Relaxed structures: Y2Sn3Sb

In Y2Sn3Sb, one Sn atom in 12 (12-fold site) was replaced by Al, Ge or In. All runs used one cell of 24 atoms, in which the atoms and the lattice relaxed.

Y2Sn3Sb (I41/amd), relaxed in r2SCAN:
{"group": "I4_1/amd", "origin": 2, "cell": {"a": 4.342, "c": 33.983}, "sites": [["Sb", "4b", 0, 0.25, 0.375], ["Sn", "4a", 0, 0.25, 0.875], ["Sn", "8e", 0, 0.25, 0.0286], ["Y", "8e", 0, 0.25, 0.1977]]}

Y2Sn3Sb (I41/amd), relaxed in PBEsol:
{"group": "I4_1/amd", "origin": 2, "cell": {"a": 4.331, "c": 32.636}, "sites": [["Sb", "4a", 0, 0.25, 0.875], ["Sn", "4b", 0, 0.25, 0.375], ["Sn", "8e", 0, 0.25, 0.2195], ["Y", "8e", 0, 0.25, 0.0511]]}

Al substituting for Sn (12-fold site) in Y2Sn3Sb (I41/amd), 1 in 12, relaxed in r2SCAN:
24
Lattice="-4.338 4.357 0 -4.338 -4.357 0 2.169 2.1785 16.7779" pbc="T T T"
Sb -4.338 0 0.04
Sb 0 0 0.04
Sn -2.169 2.179 0.008
Y -4.287 -2.178 2.481
Y -4.389 2.178 2.481
Sn -6.507 -0.089 3.345
Sn -2.169 0.089 3.345
Al -2.169 2.179 5.144
Sn -2.169 -2.179 5.164
Y -4.338 0 5.914
Y 0 0 5.914
Sb -4.316 2.18 8.329
Sb -0.022 2.177 8.329
Sn -6.505 0.013 8.358
Sn -2.17 -0.013 8.358
Y -2.169 -2.179 10.815
Y -2.169 2.179 10.8
Sn -4.338 0 11.586
Sn 0 0 11.586
Sn -2.169 -0.001 13.54
Sn -2.169 4.358 13.54
Y -4.336 2.179 14.333
Y -0.002 2.178 14.333
Sn 0 0 16.775

Al substituting for Sn (12-fold site) in Y2Sn3Sb (I41/amd), 1 in 12, relaxed in PBEsol:
24
Lattice="-4.3271 4.3244 0 -4.3272 -4.3244 0 2.1636 2.1622 16.2218" pbc="T T T"
Sn -2.164 -2.162 0.002
Sb -4.327 0 0.035
Sb 0 0 0.035
Sn -2.164 2.162 0.015
Y -4.275 -2.162 2.434
Y -4.379 2.162 2.434
Sn -6.491 -0.088 3.18
Sn -2.164 0.088 3.18
Sn -2.164 -2.162 5.044
Al -2.164 2.162 5.055
Y -4.327 0 5.68
Y 0 0 5.679
Sb -4.307 2.164 8.049
Sb -0.02 2.161 8.049
Sn -6.49 0.002 8.072
Sn -2.165 -0.003 8.072
Y -2.164 -2.162 10.487
Y -2.164 2.162 10.478
Sn -4.327 0 11.15
Sn 0 0 11.152
Sn -2.164 -0.002 13.143
Sn -2.163 4.326 13.143
Y -4.325 2.164 13.825
Y -0.002 2.161 13.825

Ge substituting for Sn (12-fold site) in Y2Sn3Sb (I41/amd), 1 in 12, relaxed in r2SCAN:
24
Lattice="-4.3303 4.3036 0 -4.3302 -4.3035 0 2.1651 2.1518 16.9854" pbc="T T T"
Sn -2.165 -2.152 0.027
Sb -4.33 0 0.025
Sb 0 0 0.024
Sn -2.165 2.152 0.034
Y -4.315 -2.152 2.505
Y -4.346 2.152 2.505
Sn -6.495 -0.055 3.332
Sn -2.165 0.055 3.332
Sn -2.165 -2.152 5.233
Ge -2.165 2.152 5.16
Y -4.33 0 5.977
Y 0 0 5.976
Sn -6.496 0.007 8.456
Sn -2.165 -0.007 8.456
Sb -4.315 2.152 8.461
Sb -0.015 2.151 8.461
Y -2.165 -2.152 10.935
Y -2.165 2.152 10.943
Sn -4.33 0 11.764
Sn 0 0 11.766
Sn -2.166 -0.001 13.706
Sn -2.164 4.304 13.706
Y -4.33 2.152 14.535
Y -0.001 2.151 14.535

Ge substituting for Sn (12-fold site) in Y2Sn3Sb (I41/amd), 1 in 12, relaxed in PBEsol:
24
Lattice="-4.323 4.2857 0 -4.3231 -4.2858 0 2.1615 2.1429 16.3446" pbc="T T T"
Sn -2.162 -2.143 0.022
Sb -4.323 0 0.018
Sb 0 0 0.018
Sn -2.161 2.143 0.028
Y -4.31 -2.143 2.446
Y -4.336 2.143 2.446
Sn -6.484 -0.048 3.145
Sn -2.162 0.048 3.145
Ge -2.161 2.143 5.015
Sn -2.162 -2.143 5.097
Y -4.323 0 5.72
Y 0 0 5.72
Sn -6.485 0 8.141
Sn -2.161 -0.001 8.141
Sb -4.31 2.143 8.149
Sb -0.013 2.143 8.149
Y -2.162 -2.143 10.562
Y -2.161 2.143 10.575
Sn -4.323 0 11.261
Sn 0 0 11.263
Sn -2.162 -0.001 13.249
Sn -2.161 4.287 13.249
Y -4.323 2.142 13.944
Y 0 2.144 13.944

In substituting for Sn (12-fold site) in Y2Sn3Sb (I41/amd), 1 in 12, relaxed in r2SCAN:
24
Lattice="-4.3393 4.3824 0 -4.3394 -4.3825 0 2.1697 2.1912 16.8245" pbc="T T T"
Sb -4.339 0 0.015
Sb 0 0 0.015
Y -4.302 -2.191 2.454
Y -4.377 2.191 2.454
Sn -6.509 -0.039 3.291
Sn -2.17 0.039 3.291
Sn -2.17 -2.191 5.152
In -2.17 2.191 5.228
Y -4.339 0 5.961
Y 0 0 5.961
Sn -6.507 0.009 8.413
Sn -2.172 -0.009 8.413
Sb -4.331 2.193 8.386
Sb -0.008 2.19 8.386
Y -2.17 -2.191 10.866
Y -2.17 2.191 10.85
Sn -4.339 0 11.626
Sn 0 0 11.626
Sn -2.169 -0.001 13.583
Sn -2.17 4.383 13.583
Y -4.338 2.192 14.362
Y -0.001 2.19 14.362
Sn -4.339 0 16.811
Sn 0 0 16.804

In substituting for Sn (12-fold site) in Y2Sn3Sb (I41/amd), 1 in 12, relaxed in PBEsol:
24
Lattice="-4.3255 4.3523 0 -4.3257 -4.3524 0 2.1628 2.1762 16.2626" pbc="T T T"
Sb -4.326 0 0.015
Sb 0 0 0.016
Y -4.292 -2.176 2.412
Y -4.359 2.175 2.412
Sn -6.489 -0.033 3.123
Sn -2.162 0.033 3.123
Sn -2.163 -2.176 5.037
In -2.163 2.176 5.104
Y -4.326 0 5.72
Y 0 0 5.719
Sn -6.487 0.002 8.126
Sn -2.164 -0.002 8.126
Sb -4.319 2.177 8.102
Sb -0.006 2.175 8.102
Y -2.163 -2.176 10.537
Y -2.163 2.176 10.525
Sn -4.326 0 11.187
Sn 0 0 11.188
Sn -2.163 -0.001 13.183
Sn -2.163 4.354 13.183
Y -4.324 2.179 13.851
Y -0.002 2.174 13.851
Sn -4.326 0 16.258
Sn 0 0 16.252
